Relaxed surfaces of CuCr2S3Br (R-3m)

Miller indices refer to the conventional cell with roughly a = 7.1 Å, c = 17.1 Å. A slab's termination, or an adsorbate's site, needn't be the most stable one. Unless it was free, the lattice is the bulk crystal's, which may come from another functional.

A (01-12) slab (6 Br, 12 Cr, 6 Cu and 18 S atoms, net moment 36 μB), relaxed in r2SCAN+rVV10 with the first 14 atoms held:
42
Lattice="7.1056 0 0 0 7.1035 0 0 0 27.8323" pbc="T T F"
Br 0 3.496 12.215
S 3.553 3.723 12.164
Br 3.553 0.045 12.286
Cr 1.776 5.322 12.25
Cr 5.329 5.322 12.25
S 0 6.922 12.337
Cu 3.553 2.264 13.856
S 1.627 5.294 14.638
S 5.479 5.294 14.638
Cr 0 3.545 14.762
Cr 0 7.097 14.762
S 1.627 1.796 14.887
S 5.479 1.796 14.887
Cu 3.553 4.826 15.669
S 0 0.279 7.147
Br 0 3.568 7.137
Br 3.553 7.075 7.162
S 3.553 3.354 7.313
Cr 1.754 1.805 7.415
Cr 5.352 1.805 7.415
Cu 0 5.844 8.768
S 1.94 1.755 9.701
S 5.166 1.755 9.701
Cr 3.553 3.56 9.736
Cr 3.553 7.081 9.74
S 1.913 5.354 9.855
S 5.192 5.354 9.855
Cu 0 1.255 10.644
S 0 0.138 17.215
Br 3.553 7.03 17.203
Cr 1.778 1.744 17.281
Cr 5.327 1.744 17.281
S 3.553 3.34 17.29
Br 0 3.588 17.302
Cu 0 5.78 18.975
Cr 3.553 3.653 19.582
S 2.062 1.747 19.724
S 5.044 1.747 19.724
Cr 3.553 6.961 19.701
Cu 0 1.56 19.935
S 1.958 5.319 19.919
S 5.147 5.319 19.919

A (0001) slab (8 Br, 16 Cr, 8 Cu and 24 S atoms, net moment 48 μB), relaxed in r2SCAN+rVV10:
56
Lattice="7.1056 0 0 0 12.3073 0 0 0 25.8782" pbc="T T F"
Cr 0 12.249 7.568
Br 0 4.109 8.455
Br 3.553 10.245 8.503
S 1.692 0.95 8.691
S 5.413 0.95 8.691
Cu 3.553 2.13 8.686
S 3.553 4.286 8.653
S 1.94 7.122 8.676
S 5.166 7.122 8.676
S 0 10.303 8.723
Cu 0 8.069 8.852
Cr 0 2.097 10.032
Cr 1.795 5.16 9.96
Cr 5.311 5.16 9.96
Cr 3.553 8.171 10.009
Cr 1.799 11.242 10.073
Cr 5.307 11.242 10.073
S 1.624 3.176 11.371
S 5.482 3.176 11.371
S 0 5.969 11.381
S 1.931 9.31 11.427
S 5.175 9.31 11.427
S 3.553 12.135 11.41
Br 0 0.007 11.538
Br 3.553 6.142 11.518
Cu 3.553 2.061 11.586
Cu 0 8.193 11.646
Cr 0 4.116 12.908
Cr 3.553 10.243 12.97
Cu 3.553 6.166 14.232
Br 3.553 2.045 14.341
Cu 0 12.297 14.292
Br 0 8.217 14.361
S 0 2.224 14.468
S 1.622 5.049 14.451
S 5.484 5.049 14.451
S 3.553 8.389 14.497
S 1.929 11.183 14.507
S 5.177 11.183 14.507
Cr 1.754 3.117 15.805
Cr 5.352 3.117 15.805
Cr 3.553 12.262 15.846
Cr 0 6.188 15.869
Cr 1.758 9.198 15.918
Cr 5.348 9.198 15.918
Cu 3.553 6.29 17.026
S 1.861 1.101 17.188
S 5.245 1.101 17.188
S 3.553 4.055 17.155
S 1.613 7.236 17.202
S 5.493 7.236 17.202
S 0 10.073 17.225
Cu 0 12.228 17.192
Br 0 4.114 17.375
Br 3.553 10.249 17.423
Cr 3.553 2.11 18.311

A (01-12) slab (12 Br, 24 Cr, 12 Cu and 36 S atoms, net moment 72 μB), relaxed in r2SCAN+rVV10 with the first 34 atoms held:
84
Lattice="7.1035 0 0 0 14.2113 0 0 0 29.351" pbc="T T F"
Cu 2.264 3.553 12.164
Cu 2.264 10.658 12.164
S 5.294 1.627 12.945
S 5.294 5.479 12.945
S 5.294 8.733 12.945
S 5.294 12.584 12.945
Cr 3.545 0 13.07
Cr 7.097 0 13.07
Cr 3.545 7.106 13.07
Cr 7.097 7.106 13.07
S 1.796 1.627 13.195
S 1.796 5.479 13.195
S 1.796 8.733 13.195
S 1.796 12.584 13.195
Cu 4.826 3.553 13.976
Cu 4.826 10.658 13.976
S 0.169 0 15.495
Br 7.045 3.553 15.546
S 0.169 7.106 15.495
Br 7.045 10.658 15.546
Br 3.595 0 15.618
Cr 1.768 1.776 15.582
Cr 1.768 5.329 15.582
Br 3.595 7.106 15.618
Cr 1.768 8.882 15.582
Cr 1.768 12.435 15.582
S 3.368 3.553 15.669
S 3.368 10.658 15.669
Cu 5.814 0 17.187
Cu 5.814 7.106 17.187
S 1.74 1.926 17.969
S 1.74 5.18 17.969
S 1.74 9.031 17.969
S 1.74 12.285 17.969
Cu 5.511 0 7.919
S 1.719 2.019 7.955
S 1.746 5.157 7.977
S 1.745 9.054 7.977
S 1.718 12.192 7.955
S 5.316 2.08 8.103
Cr 0.04 3.63 8.144
Cr 0.038 10.581 8.144
S 5.315 12.131 8.103
S 5.296 5.18 8.18
S 5.294 9.031 8.18
Cr 3.457 3.611 8.283
Cr 3.456 10.6 8.283
Cu 1.287 0 8.773
Cu 1.341 7.105 8.902
Br 3.498 0 10.527
Cr 5.343 1.784 10.542
Cr 5.344 5.348 10.536
Br 3.511 7.106 10.538
Cr 5.344 8.864 10.536
Cr 5.343 12.428 10.542
S 6.954 0 10.598
Br 0.044 3.559 10.63
S 3.759 3.562 10.561
S 6.955 7.106 10.628
S 3.758 10.65 10.562
Br 0.044 10.652 10.631
S 5.341 1.941 18.134
Cr 0.009 3.555 18.087
Cr 3.538 3.554 18.092
S 5.337 5.166 18.129
Cr 3.578 10.643 18.073
Cr 7.079 10.64 18.076
S 5.345 9.031 18.195
S 5.351 12.281 18.205
Cu 1.236 7.103 19.05
Cu 1.256 0.004 19.081
Cu 1.688 11.232 20.007
Cr 5.307 1.786 20.426
Cr 5.294 5.351 20.419
S 3.745 3.562 20.522
Cr 5.256 8.817 20.494
Cr 5.283 12.517 20.509
S 3.73 10.696 20.612
S 6.835 0.029 20.721
Br 3.52 0.057 20.74
Br 0.033 3.57 20.672
Br 3.501 7.073 20.738
S 6.816 7.111 20.694
Br 6.929 10.712 21.38

A (01-15) slab (8 Br, 16 Cr, 8 Cu and 24 S atoms, net moment 48 μB), relaxed in r2SCAN+rVV10 with the first 22 atoms held:
56
Lattice="7.1056 0 0 3.5528 11.7821 0 0 0 26.3952" pbc="T T F"
Cr 1.776 3.747 11.05
Cr 5.329 3.747 11.05
Cr 3.553 9.638 11.05
Cu 3.553 0.296 11.198
S 7.106 5.157 11.811
Br 3.553 5.384 11.861
S 5.18 11.216 11.931
S 9.031 11.216 11.931
Cr 7.106 1.069 12.565
S 1.627 2.704 13.198
S 5.479 2.704 13.198
Br 7.106 8.536 13.268
S 3.553 8.763 13.318
Cu 3.553 1.841 13.931
Cr 7.106 4.281 14.079
Cr 5.329 10.172 14.079
Cr 8.882 10.172 14.079
Cu 3.553 6.722 14.227
S 7.106 11.582 14.839
Br 7.106 0.027 14.89
S 5.479 5.859 14.96
S 8.733 5.859 14.96
S 2.265 1.859 6.935
Br 3.591 7.48 7.137
S 7.138 7.763 7.214
Cu 1.063 0.44 7.954
Cr 5.413 9.021 8.146
Cr 8.871 9.021 8.112
Cr 3.33 3.254 8.205
Cu 7.035 5.83 8.277
S 3.595 10.491 8.736
Br 7.175 10.744 8.661
S 5.16 4.77 8.861
S 1.857 4.882 8.925
Cr 3.564 6.437 9.52
Br 7.103 2.107 10.205
S 5.186 8.038 10.243
S 9.052 8.05 10.222
S 3.55 2.329 10.319
Cu 7.122 7.198 10.935
Cr 7.084 7.493 15.642
Br 3.48 3.248 16.188
S 8.745 9.1 16.226
S 5.494 9.174 16.283
S 7.11 3.369 16.387
Cu 3.58 8.138 16.835
Cr 1.764 4.899 17.024
Cr 7.194 10.809 17.02
Cr 5.259 4.764 17.179
Cu 7.326 1.271 17.362
S 3.489 6.186 17.866
Br 7.064 6.418 18
S 5.543 0.04 18.07
S 2.221 0.535 18.122
Cr 4.174 1.752 18.115
S 5.027 3.477 19.131

A (10-14) slab (6 Br, 12 Cr, 6 Cu and 18 S atoms, net moment 36 μB), relaxed in r2SCAN+rVV10:
42
Lattice="7.1056 0 0 0 10.0474 0 0 0 24.9888" pbc="T T F"
S 1.534 5.49 7.039
S 2.312 9.651 7.055
Cr 2.035 7.603 7.826
Cu 2.809 4.141 8.103
Br 0.002 2.499 8.778
Br 6.954 7.649 8.91
S 3.564 2.35 9.042
Cr 0.152 5.163 8.966
S 3.886 7.636 8.955
Cr 3.391 9.931 9.039
Cu 3.591 5.919 10.291
Cr 5.359 2.505 10.641
S 5.537 4.888 10.632
S 5.155 0.126 10.723
Cr 1.76 2.486 10.671
S 1.684 4.89 10.744
S 1.858 0.1 10.791
Cu 7.044 9.016 11.112
S 7.101 2.594 12.281
Br 3.561 2.548 12.463
Cr 0.004 5.021 12.494
Br 3.561 7.493 12.526
Cr 3.545 10.044 12.494
S 7.101 7.448 12.708
Cu 7.044 1.026 13.877
S 1.684 5.151 14.244
S 1.858 9.941 14.197
Cr 5.359 7.536 14.347
Cr 1.76 7.556 14.318
S 5.155 9.915 14.266
S 5.537 5.154 14.357
Cu 3.591 4.122 14.698
Cr 3.391 0.111 15.95
S 3.564 7.691 15.947
S 3.886 2.405 16.034
Cr 0.152 4.878 16.023
Br 6.954 2.392 16.079
Br 0.002 7.543 16.211
Cu 2.809 5.901 16.886
Cr 2.035 2.439 17.163
S 2.312 0.39 17.934
S 1.534 4.551 17.95
